Relaxed structures: Fm-3m KBr(100) on Fm-3m Tl2PtCl6(100)

2 cells of KBr(100) on 1 of Tl2PtCl6(100), with [010] along [011]; the film is strained by +4.8% and +4.8% in the plane and −1.1% along its normal. The learned potential PET-MAD placed the film on the substrate, for up to three pairs of terminations. DFT then relaxed up to 6 Å on each side of the interface, with the rest of the substrate held and the rest of the film rigid, and the same atoms of each slab alone.

The interface (12 Br, 24 Cl, 12 K, 4 Pt and 8 Tl atoms), relaxed in r2SCAN+rVV10:
60
Lattice="6.8572 0 0 0 6.8572 0 0 0 51.2" pbc="T T F"
Cl 3.421 3.421 6.552
Tl 3.414 6.856 6.879
Cl 1.784 1.765 8.915
Cl 5.074 1.772 8.902
Pt 3.425 3.422 8.889
Cl 1.772 5.069 8.909
Cl 5.062 5.084 8.905
Cl 3.431 3.424 11.229
Tl 0.006 3.426 11.334
Tl 3.431 6.853 11.402
Cl 6.855 6.856 11.479
Pt 0 0 13.815
Cl 1.646 1.646 13.815
Cl 5.212 1.646 13.815
Cl 1.646 5.212 13.815
Cl 5.212 5.212 13.815
Cl 0 0 16.142
Tl 3.429 0 16.239
Tl 0 3.429 16.239
Cl 3.429 3.429 16.336
Cl 1.783 1.783 18.663
Cl 5.074 1.783 18.663
Pt 3.429 3.429 18.663
Cl 1.783 5.074 18.663
Cl 5.074 5.074 18.663
Cl 3.43 3.431 20.992
Tl 3.437 0.006 21.12
Tl 0.004 3.437 21.074
Cl 0.011 0.013 21.227
Cl 1.651 1.669 23.538
Cl 5.217 1.663 23.547
Cl 5.224 5.22 23.533
Pt 0.008 0.017 23.556
Cl 1.657 5.228 23.555
Tl 0.014 3.45 25.557
Cl 0.002 0.017 25.884
K 5.133 1.605 28.408
Br 1.756 1.988 28.413
Br 5.167 5.001 28.439
K 1.792 5.387 28.39
Br 5.187 1.746 31.64
K 1.755 1.857 31.638
K 5.194 5.178 31.648
Br 1.762 5.288 31.633
Br 1.762 1.811 34.883
K 5.19 1.811 34.883
K 1.762 5.24 34.883
Br 5.19 5.24 34.883
K 1.762 1.811 38.119
Br 5.19 1.811 38.119
Br 1.762 5.24 38.119
K 5.19 5.24 38.119
Br 1.755 1.808 41.357
K 5.203 1.819 41.372
K 1.774 5.248 41.372
Br 5.184 5.236 41.357
K 1.763 1.81 44.582
Br 5.191 1.808 44.61
Br 1.762 5.236 44.61
K 5.192 5.239 44.582

The strained slab of Fm-3m KBr(100) alone (12 Br and 12 K atoms), relaxed in r2SCAN+rVV10:
24
Lattice="6.8572 0 0 0 6.8572 0 0 0 30.24" pbc="T T F"
Br 1.765 1.834 7.01
K 5.194 1.833 7.036
K 1.766 5.262 7.036
Br 5.194 5.262 7.01
K 1.766 1.833 10.254
Br 5.193 1.833 10.266
Br 1.765 5.262 10.266
K 5.194 5.261 10.254
Br 1.765 1.833 13.503
K 5.193 1.833 13.503
K 1.765 5.262 13.503
Br 5.193 5.262 13.503
K 1.765 1.833 16.739
Br 5.193 1.833 16.739
Br 1.765 5.262 16.739
K 5.193 5.262 16.739
Br 1.758 1.83 19.977
K 5.206 1.841 19.992
K 1.777 5.27 19.992
Br 5.186 5.258 19.977
K 1.766 1.832 23.202
Br 5.194 1.83 23.23
Br 1.765 5.258 23.23
K 5.195 5.261 23.202
